Relaxed point defects in WO3 (P21/c)

Each is one defect in a periodic cell, named by the atoms that it adds and removes. Nearby atoms may have rearranged, and its site needn't be the most stable one. Unless it was free, the lattice is the bulk crystal's, which may come from another functional.

One interstitial H atom (HO48W16, charge +1), loosely relaxed in r2SCAN:
65
Lattice="0 -10.3865 0 10.57 0 0.0106 5.0921 -5.1933 7.7446" pbc="T T T"
O 3.981 -6.772 0.069
O 9.252 -6.802 0.067
O 3.98 -1.635 0.057
O 9.274 -1.581 0.071
O 2.369 -10.641 1.66
O 7.674 -10.599 1.72
O 4.981 -10.169 1.684
W 1.25 -9.216 1.66
W 6.505 -9.198 1.677
O 7.635 -5.401 1.71
O 4.962 -4.949 1.722
O 10.244 -4.932 1.697
W 1.207 -3.962 1.675
W 6.448 -3.916 1.682
O 10.26 -10.113 1.755
O 2.287 -5.487 1.767
H 11.619 -6.686 2.04
O 2.831 -8.057 2.146
O 10.907 -7.379 2.134
W 3.891 -11.785 2.198
W 9.186 -11.782 2.206
O 8.138 -8.026 2.187
O 5.506 -7.546 2.168
W 3.925 -6.61 2.201
W 9.055 -6.494 2.18
O 2.819 -2.852 2.18
O 8.09 -2.835 2.15
O 5.49 -2.338 2.193
O 10.777 -2.342 2.161
O 6.477 -9.401 3.815
O 11.794 -9.382 3.806
O 6.498 -4.199 3.818
O 11.745 -4.2 3.833
O 3.841 -11.366 3.898
O 9.136 -11.414 3.921
O 3.864 -6.226 3.913
O 9.121 -6.161 3.896
W 6.458 -9.011 5.532
W 11.714 -8.997 5.523
O 10.174 -8.015 5.545
W 6.43 -3.804 5.535
W 11.738 -3.817 5.549
O 4.886 -13.209 5.559
O 10.175 -13.218 5.619
O 7.574 -12.795 5.591
O 12.861 -12.791 5.566
O 4.895 -8.03 5.605
O 7.579 -7.601 5.552
O 12.858 -7.604 5.595
O 5.34 -10.606 6.043
O 10.631 -10.599 6.025
O 7.939 -10.221 6.028
O 5.348 -5.412 6.023
O 13.227 -5.028 6.033
W 9.13 -11.618 6.086
W 14.398 -11.597 6.094
O 13.219 -10.213 6.062
W 9.117 -6.41 6.092
W 14.417 -6.426 6.089
O 10.627 -5.416 6.054
O 7.943 -5.028 6.056
O 6.375 -14.005 7.694
O 11.692 -13.987 7.715
O 6.419 -8.798 7.707
O 11.631 -8.783 7.709

One interstitial H atom (HO48W16, charge -1), loosely relaxed in r2SCAN:
65
Lattice="0 -10.3865 0 10.57 0 0.0106 5.0921 -5.1933 7.7446" pbc="T T T"
O 4.018 -6.805 0.033
O 4.033 -1.615 0.041
O 9.336 -6.793 0.077
O 9.31 -1.604 0.051
O 2.407 -10.61 1.675
O 7.673 -10.582 1.671
W 1.324 -9.165 1.651
W 6.464 -9.117 1.652
O 2.42 -5.377 1.675
O 7.706 -5.433 1.742
W 6.63 -4.022 1.691
W 1.179 -3.938 1.684
O 4.982 -10.201 1.754
O 10.312 -10.147 1.76
O 5.044 -4.995 1.751
O 10.337 -5.026 1.832
O 7.948 -7.985 1.935
O 2.835 -8.02 2.131
O 10.944 -7.497 2.074
O 2.788 -2.821 2.128
W 3.963 -11.825 2.212
W 9.17 -11.675 2.19
O 5.419 -7.587 2.195
W 3.884 -6.494 2.193
O 8.087 -2.794 2.155
O 5.477 -2.409 2.22
O 10.727 -2.369 2.195
W 9.274 -6.761 2.34
H 9.409 -8.055 3.365
O 6.557 -9.382 3.827
O 11.827 -9.377 3.843
O 6.554 -4.214 3.845
O 3.839 -11.426 3.927
O 9.103 -11.328 3.913
O 3.812 -6.155 3.919
O 11.862 -4.185 3.85
O 9.096 -6.06 3.981
O 10.178 -13.197 5.508
W 6.448 -8.995 5.538
O 4.896 -8.016 5.525
O 4.9 -13.228 5.562
O 7.579 -12.765 5.583
W 11.732 -8.992 5.558
O 10.196 -8.017 5.577
O 7.576 -7.58 5.62
O 12.869 -7.581 5.616
W 6.45 -3.799 5.551
W 11.726 -3.799 5.556
O 12.865 -12.779 5.657
O 5.379 -10.61 6.001
O 10.657 -10.609 6.02
O 5.373 -5.422 6.005
O 10.668 -5.418 6.016
W 9.129 -11.596 6.071
W 14.421 -11.599 6.112
O 7.968 -10.188 6.083
O 13.265 -10.201 6.075
W 9.126 -6.376 6.066
W 14.416 -6.403 6.083
O 7.97 -4.983 6.118
O 13.256 -4.999 6.094
O 6.4 -14.013 7.663
O 11.529 -14.017 7.656
O 6.298 -8.793 7.696
O 11.703 -8.828 7.71

One interstitial H atom (HO48W16, charge +1), loosely relaxed in HSE06:
65
Lattice="0 -10.3865 0 10.57 0 0.0106 5.0921 -5.1933 7.7446" pbc="T T T"
O 9.246 -6.755 0.07
O 3.966 -6.72 0.062
O 3.97 -1.587 0.057
O 9.265 -1.525 0.065
O 2.385 -10.612 1.709
O 4.996 -10.177 1.713
W 1.243 -9.213 1.66
W 6.51 -9.202 1.675
O 4.98 -4.961 1.744
O 10.267 -4.952 1.72
W 1.212 -3.973 1.671
W 6.437 -3.905 1.68
O 7.694 -10.581 1.767
O 10.274 -10.122 1.774
O 2.321 -5.46 1.801
O 7.645 -5.379 1.759
O 2.809 -8.033 2.118
O 5.491 -7.56 2.118
O 10.902 -7.393 2.113
H 11.603 -6.704 2.06
O 8.076 -2.817 2.12
O 5.482 -2.337 2.149
O 10.771 -2.349 2.111
W 3.879 -11.776 2.199
W 9.188 -11.793 2.202
O 8.12 -8.013 2.157
W 3.927 -6.613 2.196
W 9.047 -6.493 2.184
O 2.807 -2.83 2.16
O 6.46 -9.347 3.816
O 11.781 -9.332 3.809
O 6.487 -4.149 3.819
O 11.73 -4.144 3.833
O 9.162 -11.473 3.915
O 3.848 -11.407 3.901
O 3.886 -6.28 3.906
O 9.14 -6.214 3.901
W 6.454 -9.008 5.532
W 11.718 -8.995 5.527
W 6.433 -3.8 5.534
W 11.736 -3.813 5.549
O 4.908 -13.186 5.602
O 7.603 -12.829 5.619
O 12.888 -12.823 5.601
O 4.916 -8.012 5.643
O 10.195 -7.996 5.59
O 7.604 -7.632 5.586
O 12.887 -7.636 5.625
O 10.197 -13.2 5.654
O 5.314 -10.584 6.017
O 10.604 -10.575 5.997
O 7.914 -10.256 5.978
O 13.19 -10.246 6.021
O 5.321 -5.386 5.992
O 10.606 -5.394 6.027
O 7.913 -5.057 6.014
O 13.203 -5.061 5.982
W 9.129 -11.613 6.084
W 14.397 -11.597 6.099
W 9.116 -6.407 6.092
W 14.417 -6.418 6.089
O 6.371 -14.053 7.697
O 11.703 -14.045 7.714
O 6.435 -8.859 7.706
O 11.63 -8.825 7.711

One interstitial H atom (HO48W16, atomic moments summing to 1 μB), loosely relaxed in HSE06:
65
Lattice="0 -10.3865 0 10.57 0 0.0106 5.0921 -5.1933 7.7446" pbc="T T T"
O 3.998 -1.6 0.045
O 9.272 -6.764 0.058
O 3.976 -6.73 0.053
O 9.276 -1.518 0.06
W 1.308 -9.178 1.65
O 2.382 -10.635 1.663
W 6.542 -9.127 1.681
O 7.641 -5.393 1.731
W 1.253 -3.911 1.678
W 6.497 -3.867 1.681
O 7.706 -10.564 1.759
O 5.038 -10.222 1.751
O 10.313 -10.131 1.817
O 2.299 -5.485 1.803
O 4.993 -5.011 1.781
O 10.267 -4.966 1.762
O 2.797 -8.043 2.08
O 8.104 -7.986 2.125
O 5.435 -7.612 2.134
O 10.893 -7.411 2.127
H 11.591 -6.716 2.065
O 2.761 -2.822 2.121
O 8.031 -2.781 2.09
O 10.71 -2.393 2.105
W 3.907 -11.716 2.198
W 9.188 -11.713 2.201
W 3.927 -6.526 2.196
W 9.079 -6.433 2.185
O 5.395 -2.426 2.182
O 6.49 -9.351 3.828
O 11.823 -9.352 3.821
O 6.52 -4.171 3.826
O 11.749 -4.15 3.841
O 9.14 -11.463 3.926
O 3.815 -11.4 3.909
O 3.858 -6.279 3.923
O 9.108 -6.201 3.913
W 6.454 -9.019 5.541
W 11.717 -9.007 5.53
W 6.432 -3.81 5.534
O 4.907 -13.195 5.573
O 10.192 -13.208 5.64
O 7.598 -12.827 5.623
O 12.882 -12.822 5.615
O 4.912 -8.018 5.633
O 10.195 -8.002 5.556
O 7.599 -7.632 5.606
O 12.881 -7.637 5.647
W 11.734 -3.824 5.553
O 5.321 -10.597 6
O 10.611 -10.587 5.992
O 7.92 -10.253 5.993
O 13.197 -10.244 6.048
O 5.329 -5.399 5.983
O 10.614 -5.405 6.02
O 7.921 -5.055 6.037
O 13.208 -5.056 5.994
W 9.128 -11.625 6.078
W 14.395 -11.605 6.089
W 9.117 -6.415 6.083
W 14.416 -6.428 6.081
O 6.357 -14.047 7.677
O 11.68 -14.036 7.705
O 6.411 -8.866 7.695
O 11.602 -8.824 7.702

One interstitial H atom (HO48W16, charge -1), loosely relaxed in HSE06:
65
Lattice="0 -10.3865 0 10.57 0 0.0106 5.0921 -5.1933 7.7446" pbc="T T T"
O 4.01 -6.753 0.035
O 4.033 -1.565 0.046
O 9.335 -6.743 0.071
O 9.302 -1.55 0.053
W 1.314 -9.174 1.649
O 2.439 -10.584 1.727
O 7.699 -10.547 1.716
W 6.463 -9.117 1.651
O 2.442 -5.35 1.72
W 6.622 -4.034 1.689
W 1.175 -3.94 1.681
O 5.013 -10.225 1.793
O 10.329 -10.166 1.777
O 7.73 -5.408 1.787
O 5.063 -5.021 1.775
O 7.933 -7.952 1.917
O 10.369 -5.044 1.858
O 10.918 -7.521 2.04
O 2.812 -7.996 2.107
O 2.764 -2.792 2.096
O 8.06 -2.767 2.128
W 3.959 -11.827 2.216
W 9.163 -11.688 2.194
O 5.401 -7.605 2.152
W 3.875 -6.504 2.198
O 5.458 -2.439 2.175
O 10.708 -2.38 2.153
W 9.268 -6.755 2.338
H 9.386 -8.066 3.335
O 6.549 -9.324 3.827
O 11.812 -9.329 3.842
O 6.541 -4.168 3.844
O 11.853 -4.129 3.847
O 3.847 -11.477 3.932
O 9.118 -11.383 3.915
O 3.825 -6.212 3.922
O 9.107 -6.077 3.982
O 10.197 -13.179 5.547
W 6.449 -8.988 5.539
O 4.92 -13.207 5.602
O 7.603 -12.792 5.614
W 11.735 -8.991 5.557
O 4.915 -7.997 5.567
O 10.214 -7.995 5.604
O 7.604 -7.605 5.644
O 12.894 -7.608 5.643
W 6.454 -3.799 5.553
W 11.727 -3.794 5.557
O 12.888 -12.807 5.693
O 5.362 -10.59 5.97
O 10.637 -10.589 5.991
O 7.949 -10.212 6.038
O 13.24 -10.226 6.031
O 5.355 -5.405 5.981
O 10.65 -5.397 5.987
W 9.128 -11.59 6.071
W 14.424 -11.596 6.11
W 9.13 -6.377 6.074
W 14.414 -6.398 6.083
O 7.948 -5.01 6.078
O 13.236 -5.023 6.05
O 6.404 -14.067 7.666
O 11.54 -14.069 7.66
O 11.704 -8.878 7.708
O 6.307 -8.847 7.694

One interstitial Li atom (LiO48W16, charge +1), loosely relaxed in r2SCAN:
65
Lattice="0 -10.3865 0 10.57 0 0.0106 5.0921 -5.1933 7.7446" pbc="T T T"
O 3.935 -6.955 0.016
O 3.943 -1.639 0.044
O 9.213 -6.811 0.064
O 9.229 -1.636 0.072
Li 3.573 -9.112 0.262
O 4.954 -10.107 1.604
W 1.241 -4.012 1.648
O 7.67 -10.585 1.689
O 2.403 -10.52 1.679
O 10.258 -10.169 1.683
W 6.544 -9.187 1.665
W 11.668 -9.061 1.729
O 2.411 -5.388 1.655
O 7.661 -5.346 1.729
O 4.982 -4.974 1.653
O 10.288 -4.983 1.684
W 6.418 -3.873 1.676
O 5.434 -2.332 2.149
W 9.205 -11.817 2.223
W 3.797 -11.705 2.199
O 2.796 -8.007 2.167
O 8.047 -7.982 2.224
O 5.467 -7.546 2.186
O 10.707 -7.536 2.184
W 3.931 -6.584 2.216
W 9.064 -6.485 2.213
O 2.756 -2.783 2.213
O 8.042 -2.802 2.229
O 10.742 -2.381 2.198
O 6.456 -9.429 3.827
O 11.748 -9.422 3.835
O 6.451 -4.247 3.838
O 11.765 -4.245 3.826
O 9.158 -11.358 3.928
O 3.855 -11.335 3.91
O 3.856 -6.163 3.918
O 9.112 -6.126 3.932
O 7.562 -12.792 5.513
O 12.857 -12.795 5.532
W 6.408 -8.983 5.532
O 7.554 -7.584 5.534
W 6.469 -3.843 5.542
W 11.713 -3.8 5.526
O 4.894 -13.221 5.614
O 10.162 -13.227 5.557
W 11.775 -9.037 5.553
O 4.87 -8.019 5.559
O 10.174 -8.023 5.589
O 12.853 -7.598 5.55
O 13.202 -10.226 6.043
W 9.097 -11.588 6.064
W 14.427 -11.649 6.096
O 5.322 -10.597 6.072
O 10.599 -10.597 6.095
O 7.925 -10.217 6.081
W 9.154 -6.478 6.073
W 14.389 -6.395 6.111
O 5.338 -5.413 6.085
O 10.614 -5.406 6.085
O 7.966 -4.976 6.141
O 13.216 -5.019 6.08
O 6.428 -13.921 7.736
O 11.688 -13.94 7.706
O 6.388 -8.761 7.692
O 11.666 -8.74 7.706

One interstitial Li atom (LiO48W16, charge +1), loosely relaxed in HSE06:
65
Lattice="0 -10.3865 0 10.57 0 0.0106 5.0921 -5.1933 7.7446" pbc="T T T"
O 3.933 -6.909 0.019
O 3.936 -1.589 0.047
O 9.204 -6.76 0.066
O 9.223 -1.588 0.072
Li 3.571 -9.113 0.262
O 4.975 -10.128 1.627
O 7.698 -10.556 1.736
O 2.43 -10.488 1.72
O 10.284 -10.192 1.707
W 6.546 -9.187 1.667
W 11.67 -9.061 1.725
O 2.444 -5.355 1.699
O 5.006 -4.995 1.678
O 10.312 -5.005 1.706
W 1.242 -4.01 1.651
W 6.415 -3.866 1.671
O 7.683 -5.308 1.769
O 2.77 -7.976 2.139
O 5.451 -7.568 2.148
O 10.686 -7.552 2.143
O 5.413 -2.345 2.11
W 9.206 -11.817 2.223
W 3.795 -11.701 2.206
O 8.023 -7.951 2.193
W 3.934 -6.588 2.223
W 9.06 -6.478 2.216
O 2.729 -2.751 2.182
O 8.016 -2.772 2.195
O 10.721 -2.402 2.16
O 6.444 -9.386 3.827
O 11.736 -9.374 3.831
O 6.433 -4.197 3.832
O 11.756 -4.203 3.824
O 3.871 -11.382 3.914
O 9.17 -11.405 3.928
O 3.871 -6.208 3.921
O 9.125 -6.173 3.932
O 7.589 -12.824 5.543
W 6.408 -8.985 5.53
W 6.466 -3.842 5.539
W 11.714 -3.802 5.523
O 4.914 -13.202 5.649
O 10.184 -13.208 5.595
O 12.886 -12.828 5.565
W 11.776 -9.037 5.551
O 4.89 -7.999 5.599
O 10.195 -8.005 5.624
O 7.58 -7.615 5.567
O 12.88 -7.632 5.58
O 5.297 -10.574 6.05
O 13.176 -10.262 6.003
O 7.897 -10.246 6.039
O 13.188 -5.054 6.036
W 14.427 -11.651 6.097
W 9.097 -11.589 6.062
O 10.578 -10.574 6.071
W 9.151 -6.476 6.073
W 14.389 -6.398 6.109
O 5.315 -5.393 6.064
O 10.59 -5.384 6.063
O 7.936 -5.009 6.096
O 6.432 -13.969 7.733
O 11.695 -13.988 7.705
O 6.393 -8.81 7.692
O 11.672 -8.788 7.703

One interstitial Li atom (LiO48W16, atomic moments summing to 1 μB), loosely relaxed in HSE06:
65
Lattice="0 -10.3865 0 10.57 0 0.0106 5.0921 -5.1933 7.7446" pbc="T T T"
O 3.961 -6.867 0.013
O 9.297 -6.808 0.044
O 4.016 -1.64 0.014
O 9.246 -1.593 0.05
Li 3.601 -9.434 0.249
O 2.486 -10.509 1.646
O 5.028 -10.198 1.638
O 7.716 -10.552 1.736
O 10.359 -10.259 1.738
W 1.196 -9.074 1.703
W 6.591 -9.088 1.664
O 2.475 -5.333 1.713
O 7.736 -5.34 1.707
O 5.079 -5.053 1.729
O 10.382 -5.063 1.745
W 1.282 -3.909 1.656
W 6.527 -3.896 1.657
O 2.732 -7.952 2.133
O 8.007 -7.939 2.142
O 5.384 -7.646 2.136
O 2.718 -2.719 2.144
O 10.653 -2.474 2.149
O 5.381 -2.44 2.147
W 3.906 -11.685 2.207
W 9.186 -11.732 2.214
O 10.646 -7.662 2.185
W 3.916 -6.51 2.214
W 9.17 -6.451 2.207
O 7.997 -2.763 2.166
O 6.483 -9.382 3.834
O 11.828 -9.43 3.841
O 11.797 -4.19 3.833
O 3.891 -11.377 3.923
O 9.159 -11.402 3.934
O 3.878 -6.202 3.934
O 9.129 -6.174 3.932
O 6.544 -4.25 3.853
W 6.428 -8.995 5.535
W 11.728 -3.808 5.531
O 4.96 -13.235 5.605
O 10.2 -13.205 5.578
O 7.616 -12.822 5.56
O 12.916 -12.837 5.585
W 11.865 -9.101 5.555
O 4.902 -8.012 5.582
O 10.236 -8.035 5.58
O 7.595 -7.604 5.576
O 12.909 -7.648 5.582
W 6.557 -3.892 5.552
O 5.335 -10.589 6.028
O 10.606 -10.584 6.049
O 13.22 -10.294 6.028
O 7.918 -10.231 6.043
W 9.217 -6.558 6.04
O 10.612 -5.395 6.032
O 13.201 -5.059 6.041
W 14.499 -11.721 6.075
W 9.115 -11.589 6.062
W 14.412 -6.399 6.093
O 5.346 -5.406 6.054
O 7.98 -5.016 6.142
O 6.42 -13.966 7.716
O 11.687 -13.98 7.684
O 6.384 -8.801 7.678
O 11.678 -8.803 7.683

One interstitial Zn atom (O48W16Zn, charge +2), loosely relaxed in r2SCAN:
65
Lattice="0 -10.3865 0 10.57 0 0.0106 5.0921 -5.1933 7.7446" pbc="T T T"
O 1.302 -8.718 0.007
O 3.987 -1.68 0.034
O 9.266 -6.839 0.067
O 9.262 -1.651 0.09
Zn 3.649 -9.15 0.168
O 4.946 -10.064 1.515
O 2.451 -10.506 1.631
O 2.48 -5.388 1.623
O 5.016 -4.993 1.648
W 1.285 -4.026 1.648
O 7.681 -10.606 1.712
O 10.272 -10.19 1.713
W 6.616 -9.165 1.657
O 7.691 -5.344 1.709
O 10.333 -5.014 1.698
W 6.424 -3.855 1.665
W 11.653 -9.044 1.754
O 5.458 -2.325 2.139
W 9.23 -11.842 2.221
W 3.812 -11.699 2.19
O 2.809 -7.999 2.165
O 8.073 -7.983 2.22
O 5.491 -7.553 2.173
O 10.714 -7.553 2.236
W 3.961 -6.583 2.24
W 9.069 -6.446 2.221
O 2.767 -2.771 2.212
O 8.056 -2.819 2.227
O 10.756 -2.413 2.213
O 11.803 -9.467 3.837
O 6.477 -9.429 3.826
O 6.491 -4.301 3.827
O 11.834 -4.291 3.809
O 9.17 -11.385 3.941
O 3.891 -11.332 3.895
O 3.879 -6.169 3.932
O 9.098 -6.109 3.945
O 10.217 -13.244 5.508
O 7.577 -12.809 5.474
O 12.916 -12.827 5.521
W 6.424 -8.999 5.531
W 6.517 -3.882 5.525
W 11.75 -3.83 5.501
O 4.936 -13.254 5.589
W 11.87 -9.101 5.559
O 4.889 -8.035 5.564
O 10.218 -8.044 5.572
O 7.572 -7.579 5.555
O 12.894 -7.632 5.553
W 9.116 -11.598 6.005
W 14.484 -11.72 6.097
O 5.344 -10.612 6.055
O 10.615 -10.61 6.098
O 13.239 -10.266 6.054
O 7.941 -10.234 6.092
W 9.222 -6.573 6.053
W 14.425 -6.414 6.127
O 5.379 -5.441 6.089
O 10.635 -5.417 6.075
O 13.243 -5.05 6.083
O 8.032 -4.913 6.248
O 11.754 -13.944 7.698
O 9.051 -12.327 7.686
O 6.394 -8.771 7.696
O 11.686 -8.753 7.695

One interstitial Zn atom (O48W16Zn, charge +2), loosely relaxed in HSE06:
65
Lattice="0 -10.3865 0 10.57 0 0.0106 5.0921 -5.1933 7.7446" pbc="T T T"
O 1.316 -8.729 0.017
O 3.989 -1.656 0.026
O 9.263 -6.797 0.063
O 9.256 -1.598 0.093
Zn 3.625 -9.15 0.185
O 4.949 -10.073 1.505
O 2.459 -10.482 1.647
W 6.611 -9.168 1.649
O 2.5 -5.367 1.65
W 1.284 -4.032 1.642
O 7.7 -10.579 1.746
O 10.294 -10.202 1.74
O 7.704 -5.315 1.743
O 5.033 -5.008 1.66
O 10.353 -5.039 1.715
W 6.412 -3.845 1.666
W 11.647 -9.034 1.759
O 5.472 -7.575 2.141
O 5.441 -2.327 2.105
W 9.229 -11.844 2.22
W 3.801 -11.691 2.179
O 2.787 -7.981 2.155
O 8.047 -7.956 2.182
O 10.687 -7.561 2.203
W 3.961 -6.59 2.232
W 9.054 -6.437 2.22
O 8.035 -2.792 2.199
O 2.74 -2.741 2.171
O 10.731 -2.439 2.17
O 6.458 -9.396 3.822
O 11.795 -9.421 3.842
O 6.489 -4.261 3.838
O 11.823 -4.243 3.805
O 3.892 -11.371 3.884
O 9.191 -11.429 3.942
O 3.908 -6.219 3.926
O 9.09 -6.142 3.944
O 10.238 -13.225 5.542
O 12.937 -12.854 5.548
O 7.596 -12.827 5.493
W 6.43 -9.001 5.529
W 6.529 -3.885 5.539
W 11.756 -3.829 5.501
O 4.959 -13.24 5.633
W 11.88 -9.103 5.565
O 4.917 -8.017 5.601
O 10.24 -8.031 5.609
O 12.922 -7.659 5.586
O 7.596 -7.607 5.57
W 9.121 -11.607 6.013
O 5.329 -10.599 6.03
O 13.214 -10.298 6.015
O 13.227 -5.078 6.041
W 14.494 -11.726 6.095
O 10.587 -10.591 6.098
O 7.93 -10.264 6.068
W 9.229 -6.573 6.054
W 14.431 -6.41 6.129
O 5.371 -5.424 6.076
O 10.617 -5.399 6.052
O 8.022 -4.927 6.257
O 11.764 -13.983 7.693
O 9.042 -12.318 7.698
O 6.408 -8.823 7.69
O 11.686 -8.789 7.7

One interstitial Zn atom (O48W16Zn, charge +1, atomic moments summing to 1 μB), loosely relaxed in HSE06:
65
Lattice="0 -10.3865 0 10.57 0 0.0106 5.0921 -5.1933 7.7446" pbc="T T T"
O 4.008 -1.676 0.015
O 9.308 -6.808 0.054
O 9.254 -1.616 0.078
Zn 3.687 -9.168 0.229
O 4.951 -10.12 1.528
O 2.452 -10.506 1.617
O 7.688 -10.569 1.747
W 1.138 -9.067 1.717
W 6.645 -9.07 1.663
O 2.501 -5.344 1.661
O 7.73 -5.331 1.701
O 5.061 -5.059 1.702
W 1.314 -3.917 1.658
W 6.498 -3.891 1.66
O 10.312 -10.25 1.755
O 10.39 -5.052 1.762
O 2.737 -7.968 2.11
O 8.019 -7.931 2.142
O 5.396 -7.637 2.14
O 5.387 -2.408 2.141
W 9.187 -11.771 2.218
W 3.893 -11.67 2.191
O 10.64 -7.646 2.232
W 3.922 -6.519 2.23
W 9.169 -6.399 2.22
O 7.987 -2.77 2.192
O 2.72 -2.707 2.159
O 10.657 -2.475 2.176
O 6.493 -9.391 3.835
O 11.819 -9.445 3.849
O 11.85 -4.238 3.819
O 3.897 -11.348 3.9
O 3.865 -6.205 3.935
O 9.096 -6.138 3.947
O 6.529 -4.296 3.852
O 9.153 -11.41 3.953
O 10.238 -13.215 5.508
O 7.591 -12.822 5.497
W 6.421 -9.003 5.536
W 6.528 -3.885 5.542
W 11.744 -3.83 5.511
O 4.962 -13.238 5.586
O 12.942 -12.857 5.57
W 11.872 -9.105 5.562
O 4.91 -8.016 5.576
O 10.24 -8.031 5.577
O 12.917 -7.665 5.588
O 7.591 -7.592 5.586
W 9.109 -11.6 6.006
O 5.335 -10.595 6.023
O 13.216 -10.303 6.043
W 9.217 -6.576 6.05
O 10.616 -5.4 6.041
W 14.487 -11.722 6.086
O 10.588 -10.597 6.085
O 7.925 -10.247 6.089
W 14.426 -6.409 6.124
O 5.37 -5.432 6.073
O 13.224 -5.076 6.061
O 8.031 -4.918 6.272
O 11.718 -13.97 7.683
O 6.349 -13.935 7.731
O 9.046 -12.321 7.672
O 6.384 -8.794 7.689
O 11.668 -8.801 7.689

One interstitial Al atom (AlO48W16, charge +3), loosely relaxed in r2SCAN:
65
Lattice="0 -10.3865 0 10.57 0 0.0106 5.0921 -5.1933 7.7446" pbc="T T T"
O 4.035 -1.693 0.028
O 1.418 -8.655 0.102
O 9.265 -6.814 0.083
O 9.246 -1.659 0.119
Al 3.358 -9.128 0.362
O 4.852 -9.914 1.35
O 2.486 -10.441 1.512
W 6.605 -9.126 1.603
O 2.482 -5.396 1.618
O 7.624 -10.592 1.702
O 10.23 -10.157 1.702
O 7.643 -5.309 1.702
O 4.981 -4.954 1.655
O 10.319 -5.008 1.705
W 1.279 -4.029 1.651
W 6.384 -3.811 1.674
W 11.569 -9.007 1.858
O 2.878 -8.034 2.105
O 5.512 -7.491 2.145
O 5.443 -2.265 2.144
W 9.195 -11.845 2.229
W 3.801 -11.669 2.17
O 8.058 -7.947 2.207
W 9.008 -6.384 2.231
O 2.728 -2.707 2.199
O 10.707 -2.422 2.223
O 10.69 -7.517 2.295
W 3.972 -6.558 2.265
O 8.008 -2.802 2.271
O 11.829 -9.473 3.826
O 6.472 -9.396 3.812
O 11.886 -4.313 3.782
O 9.165 -11.355 3.944
O 3.87 -11.265 3.862
O 6.458 -4.335 3.855
O 3.88 -6.182 3.954
O 9.035 -6.046 3.955
O 10.288 -13.218 5.419
O 7.612 -12.843 5.395
O 12.983 -12.848 5.482
W 6.45 -9.003 5.522
W 6.515 -3.87 5.542
W 11.786 -3.834 5.469
O 4.985 -13.24 5.635
W 11.852 -9.083 5.576
O 4.926 -8.015 5.578
O 10.245 -8.019 5.552
O 12.916 -7.664 5.575
O 7.603 -7.574 5.575
W 9.124 -11.641 5.989
O 5.327 -10.588 6.04
O 10.661 -5.409 6.045
W 14.468 -11.693 6.115
O 10.594 -10.619 6.137
O 7.922 -10.292 6.106
O 13.208 -10.281 6.082
W 9.23 -6.535 6.063
O 13.275 -5.069 6.079
W 14.466 -6.415 6.162
O 5.421 -5.441 6.169
O 8.097 -4.826 6.445
O 9.021 -12.562 7.602
O 11.816 -13.901 7.661
O 6.397 -8.776 7.704
O 11.661 -8.726 7.706

One interstitial Al atom (AlO48W16, charge +3), loosely relaxed in HSE06:
65
Lattice="0 -10.3865 0 10.57 0 0.0106 5.0921 -5.1933 7.7446" pbc="T T T"
O 4.049 -1.671 0.022
O 1.435 -8.657 0.113
O 9.262 -6.767 0.077
O 9.24 -1.604 0.123
Al 3.341 -9.117 0.375
O 4.845 -9.916 1.354
O 2.483 -10.433 1.506
W 6.597 -9.135 1.6
O 2.496 -5.387 1.64
W 1.277 -4.044 1.648
O 7.633 -10.575 1.742
O 10.247 -10.164 1.73
O 7.653 -5.288 1.734
O 4.991 -4.964 1.671
O 10.333 -5.032 1.725
W 6.374 -3.803 1.68
W 11.567 -9.001 1.867
O 2.867 -8.035 2.093
O 5.495 -7.508 2.119
O 5.435 -2.262 2.117
W 9.197 -11.849 2.225
W 3.788 -11.667 2.152
O 8.033 -7.93 2.169
W 8.992 -6.383 2.229
O 7.998 -2.786 2.245
O 2.714 -2.692 2.162
O 10.691 -2.444 2.184
O 10.66 -7.531 2.262
W 3.973 -6.566 2.256
O 3.863 -11.304 3.846
O 6.453 -9.361 3.813
O 11.826 -9.428 3.826
O 11.877 -4.269 3.778
O 9.188 -11.394 3.943
O 3.904 -6.235 3.949
O 6.457 -4.29 3.867
O 9.022 -6.084 3.955
O 10.316 -13.191 5.445
O 7.631 -12.852 5.407
O 13.008 -12.876 5.514
W 6.457 -9.001 5.524
W 11.791 -3.832 5.469
W 11.86 -9.082 5.584
O 4.949 -8.001 5.621
O 10.263 -8.004 5.578
O 12.94 -7.687 5.614
O 7.625 -7.597 5.595
W 6.528 -3.865 5.559
O 5.012 -13.216 5.677
W 9.127 -11.645 5.991
O 5.308 -10.573 6.011
O 13.177 -10.309 6.041
O 10.644 -5.388 6.016
O 13.261 -5.095 6.035
W 14.477 -11.696 6.111
O 10.564 -10.595 6.139
O 7.915 -10.313 6.082
W 9.239 -6.533 6.064
O 5.407 -5.418 6.145
W 14.471 -6.41 6.163
O 8.09 -4.831 6.454
O 9.02 -12.553 7.609
O 11.821 -13.952 7.659
O 6.41 -8.831 7.702
O 11.657 -8.76 7.714
